Relaxed point defects in SmEuIr4 (F-43m)

Each is one defect in a periodic cell, named by the atoms that it adds and removes. Nearby atoms may have rearranged, and its site needn't be the most stable one. Unless it was free, the lattice is the bulk crystal's, which may come from another functional.

One Sm vacancy (Eu8Ir32Sm7, net moment 50.4 μB), relaxed in r2SCAN:
47
Lattice="-7.6067 0 7.6067 0 -7.6067 7.6067 15.2134 15.2134 -15.2134" pbc="T T T"
Eu 13.506 13.506 -13.506
Sm 15.161 11.41 -11.41
Sm 11.41 15.161 -11.41
Ir 10.467 10.467 -10.467
Ir 12.353 12.353 -10.467
Eu 13.506 9.314 -9.314
Eu 9.314 13.506 -9.314
Ir 10.471 8.567 -8.567
Ir 8.567 10.471 -8.567
Sm 11.41 11.41 -7.659
Sm 7.607 7.607 -7.607
Ir 10.471 6.646 -6.646
Ir 12.322 8.586 -6.627
Ir 6.646 10.471 -6.646
Ir 8.586 12.322 -6.627
Eu 5.704 5.704 -5.704
Eu 9.51 9.51 -5.704
Ir 10.467 4.746 -4.746
Ir 8.567 6.646 -4.742
Ir 6.646 8.567 -4.742
Ir 4.746 10.467 -4.746
Sm 7.659 3.803 -3.803
Sm 3.803 7.659 -3.803
Ir 2.86 2.86 -2.86
Ir 4.747 4.747 -2.86
Ir 6.627 6.627 -2.891
Ir 8.586 8.586 -2.891
Eu 5.704 1.903 -1.903
Eu 1.903 5.704 -1.903
Ir 2.891 0.979 -0.979
Ir 0.979 2.891 -0.979
Ir 6.627 4.715 -0.979
Ir 4.715 6.627 -0.979
Sm 3.803 3.803 0.052
Ir 2.891 -0.979 0.979
Ir 4.742 0.961 0.961
Ir -0.979 2.891 0.979
Ir 0.961 4.742 0.961
Eu 1.708 1.708 1.708
Ir 2.86 -2.86 2.86
Ir 0.979 -0.979 2.891
Ir -0.979 0.979 2.891
Ir -2.86 2.86 2.86
Ir -0.961 -0.961 4.742
Ir 0.961 0.961 4.742
Ir -0.961 -2.865 6.646
Ir -2.865 -0.961 6.646

One Eu vacancy (Eu7Ir32Sm8, net moment 44.7 μB), relaxed in r2SCAN:
47
Lattice="-7.6067 0 7.6067 0 -7.6067 7.6067 15.2134 15.2134 -15.2134" pbc="T T T"
Ir 12.365 12.365 -10.455
Ir 10.477 10.477 -10.438
Ir 12.371 8.552 -6.662
Ir 8.552 12.371 -6.662
Eu 9.508 9.508 -5.705
Eu 5.705 5.705 -5.649
Ir 10.477 4.775 -4.736
Ir 8.552 6.646 -4.748
Ir 6.646 8.552 -4.748
Ir 4.775 10.477 -4.736
Ir 2.858 2.858 -2.842
Ir 4.76 4.76 -2.847
Ir 6.65 6.65 -2.847
Ir 8.552 8.552 -2.842
Eu 5.705 1.958 -1.902
Eu 1.958 5.705 -1.902
Eu 9.452 5.705 -1.902
Eu 5.705 9.452 -1.902
Ir 8.552 2.858 -0.961
Ir 6.65 4.76 -0.956
Ir 4.76 6.65 -0.956
Ir 2.858 8.552 -0.961
Sm 0.184 0.184 0.184
Sm 3.619 3.619 0.184
Ir 4.775 0.933 0.933
Ir 6.646 2.858 0.945
Ir 0.933 4.775 0.933
Ir 2.858 6.646 0.945
Eu 5.705 5.705 1.846
Ir 2.858 -2.842 2.858
Ir 0.933 -0.972 2.871
Ir -0.972 0.933 2.871
Ir -2.842 2.858 2.858
Sm 3.619 0.184 3.619
Sm 0.184 3.619 3.619
Sm -0.003 -3.801 3.806
Sm -3.801 -0.003 3.806
Ir -0.955 -0.955 4.758
Ir 0.933 0.933 4.775
Ir 0.933 -4.736 6.635
Ir -4.736 0.933 6.635
Ir -0.955 -2.848 6.652
Ir -2.848 -0.955 6.652
Sm -3.801 -3.801 7.604
Sm -0.003 -0.003 7.604
Ir -0.972 -4.736 8.539
Ir -4.736 -0.972 8.539

One Ir vacancy (Eu8Ir31Sm8, net moment 52.5 μB), relaxed in r2SCAN:
47
Lattice="-7.6067 0 7.6067 0 -7.6067 7.6067 15.2134 15.2134 -15.2134" pbc="T T T"
Eu 13.282 13.282 -13.269
Eu 13.282 9.551 -9.538
Eu 9.551 13.282 -9.538
Ir 10.458 8.571 -8.542
Ir 8.571 10.458 -8.542
Sm 7.64 7.64 -7.574
Ir 12.363 8.554 -6.66
Ir 8.554 12.363 -6.66
Ir 10.458 6.672 -6.642
Ir 6.672 10.458 -6.642
Eu 5.713 5.713 -5.685
Eu 9.525 9.525 -5.689
Ir 8.571 6.672 -4.756
Ir 6.672 8.571 -4.756
Sm 7.591 3.803 -3.803
Sm 3.803 7.591 -3.803
Ir 4.752 4.752 -2.855
Ir 8.554 8.554 -2.85
Ir 6.661 6.661 -2.84
Eu 5.713 1.922 -1.894
Eu 1.922 5.713 -1.894
Ir 6.661 4.766 -0.945
Ir 4.766 6.661 -0.945
Sm 3.803 3.803 -0.015
Sm 7.584 7.584 -0.023
Ir 4.755 0.945 0.945
Ir 0.945 4.755 0.945
Eu 1.86 1.86 1.86
Ir 0.943 -0.956 2.846
Ir -0.956 0.943 2.846
Ir 4.674 2.817 2.817
Ir 2.817 4.674 2.817
Sm 0.012 -3.78 3.826
Sm -3.78 0.012 3.826
Ir 2.817 2.817 4.674
Ir -0.933 -0.933 4.818
Ir 0.945 0.945 4.755
Ir 0.943 -4.761 6.651
Ir -0.933 -2.789 6.673
Ir -2.789 -0.933 6.673
Ir -4.761 0.943 6.651
Sm -3.78 -3.78 7.619
Ir -0.956 -4.761 8.549
Ir -4.761 -0.956 8.549
Ir -2.859 -4.759 10.455
Ir -4.759 -2.859 10.455
Ir -4.759 -4.759 12.354
